Relaxed structures: Fm-3m RbBr(110) on Fd-3m Si(110)

2 cells of RbBr(110) on 3 of Si(110), with [001] along [1-1-2]; the film is strained by −3.0% and −3.0% in the plane and +2.5% along its normal. The learned potential PET-MAD placed the film on the substrate, for up to three pairs of terminations. DFT then relaxed up to 6 Å on each side of the interface, with the rest of the substrate held and the rest of the film rigid, and the same atoms of each slab alone.

The interface (16 Br, 6 H, 16 Rb and 72 Si atoms), relaxed in r2SCAN+rVV10:
110
Lattice="3.8403 5.431 0 -7.6806 5.431 0 0 0 56" pbc="T T F"
H 0.008 2.223 6.628
H -5.749 4.58 6.628
H -1.909 4.58 6.628
H 1.932 4.58 6.628
H -3.832 7.654 6.628
H 0.008 7.654 6.628
Si 0.008 1.355 7.845
Si -5.753 5.451 7.844
Si -1.913 5.451 7.844
Si 1.927 5.451 7.844
Si -3.832 6.786 7.845
Si 0.008 6.786 7.845
Si -3.835 2.723 9.744
Si 0.006 2.723 9.744
Si -5.754 4.077 9.743
Si -1.914 4.077 9.743
Si 1.927 4.077 9.743
Si -3.835 8.154 9.744
Si 0.004 1.359 11.657
Si -5.758 5.435 11.658
Si -1.918 5.435 11.658
Si 1.922 5.435 11.658
Si -3.836 6.79 11.657
Si 0.004 6.79 11.657
Si -3.84 2.716 13.571
Si 0 2.716 13.571
Si -5.76 4.073 13.571
Si -1.92 4.073 13.571
Si 1.92 4.073 13.571
Si -3.84 8.146 13.571
Si 0 1.358 15.492
Si -5.76 5.431 15.492
Si -1.92 5.431 15.492
Si 1.92 5.431 15.492
Si -3.84 6.789 15.492
Si 0 6.789 15.492
Si -3.84 2.716 17.412
Si 0 2.716 17.412
Si -5.76 4.073 17.412
Si -1.92 4.073 17.412
Si 1.92 4.073 17.412
Si -3.84 8.146 17.412
Si 0 1.358 19.332
Si -5.76 5.431 19.332
Si -1.92 5.431 19.332
Si 1.92 5.431 19.332
Si -3.84 6.789 19.332
Si 0 6.789 19.332
Si -3.84 2.716 21.252
Si 0 2.716 21.252
Si -5.76 4.073 21.252
Si -1.92 4.073 21.252
Si 1.92 4.073 21.252
Si -3.84 8.146 21.252
Si 0 1.358 23.172
Si -5.76 5.431 23.172
Si -1.92 5.431 23.172
Si 1.92 5.431 23.172
Si -3.84 6.789 23.172
Si 0 6.789 23.172
Si -0.012 2.719 25.091
Si 1.915 4.05 25.06
Si -5.752 4.075 25.09
Si -1.925 4.089 25.119
Si -3.838 8.146 25.121
Si 0.005 8.139 25.118
Si -0.008 1.295 26.983
Si 1.918 5.424 26.963
Si -5.729 5.462 27.003
Si -0.014 6.745 27.044
Si -1.939 5.401 27.081
Si -3.815 6.868 27.113
Si 2.019 3.731 28.514
Si -0.097 2.938 28.581
Si -2.02 9.218 28.598
Si -3.753 2.847 28.845
Si -1.902 4.269 29.154
Si -3.832 7.959 29.265
Br -0.04 7.201 30.983
Rb 1.358 3.793 31.947
Rb -3.115 5.795 31.934
Br -0.11 0.783 32.066
Rb -2.369 1.979 34.284
Br -0.737 4.883 34.406
Br -4.442 7.558 34.489
Rb -6.339 4.796 34.562
Br -0.595 0.735 36.93
Br -4.435 3.451 36.93
Rb 1.325 3.451 36.93
Rb -2.515 6.166 36.93
Rb -2.515 2.093 39.414
Rb -6.355 4.809 39.414
Br -0.595 4.809 39.414
Br -4.435 7.524 39.414
Br -0.595 0.735 41.899
Br -4.435 3.451 41.899
Rb 1.325 3.451 41.899
Rb -2.515 6.166 41.899
Rb -2.515 2.093 44.383
Rb -6.355 4.809 44.383
Br -0.595 4.809 44.383
Br -4.435 7.524 44.383
Br -0.594 0.75 46.903
Br -4.434 3.465 46.903
Rb 1.335 3.455 46.897
Rb -2.506 6.171 46.897
Rb -2.523 2.1 49.3
Rb -6.363 4.816 49.3
Br -0.586 4.806 49.313
Br -4.427 7.522 49.313

The strained slab of Fm-3m RbBr(110) alone (16 Br and 16 Rb atoms), relaxed in r2SCAN+rVV10:
32
Lattice="3.8403 5.431 0 -7.6806 5.431 0 0 0 30.72" pbc="T T F"
Br -0.442 0.923 6.713
Br -4.53 3.299 6.694
Rb 1.471 3.647 6.732
Rb -2.623 6.017 6.725
Rb -2.488 2.103 9.109
Rb -6.311 4.823 9.124
Br -0.58 4.827 9.13
Br -4.407 7.552 9.134
Br -0.578 0.744 11.643
Br -4.418 3.459 11.643
Rb 1.342 3.459 11.643
Rb -2.498 6.175 11.643
Rb -2.498 2.102 14.128
Rb -6.338 4.817 14.128
Br -0.578 4.817 14.128
Br -4.418 7.533 14.128
Br -0.578 0.744 16.612
Br -4.418 3.459 16.612
Rb 1.342 3.459 16.612
Rb -2.498 6.175 16.612
Rb -2.498 2.102 19.097
Rb -6.338 4.817 19.097
Br -0.578 4.817 19.097
Br -4.418 7.533 19.097
Br -0.577 0.758 21.616
Br -4.417 3.474 21.616
Rb 1.352 3.464 21.611
Rb -2.489 6.179 21.611
Rb -2.505 2.109 24.014
Rb -6.346 4.824 24.014
Br -0.569 4.815 24.026
Br -4.41 7.53 24.026
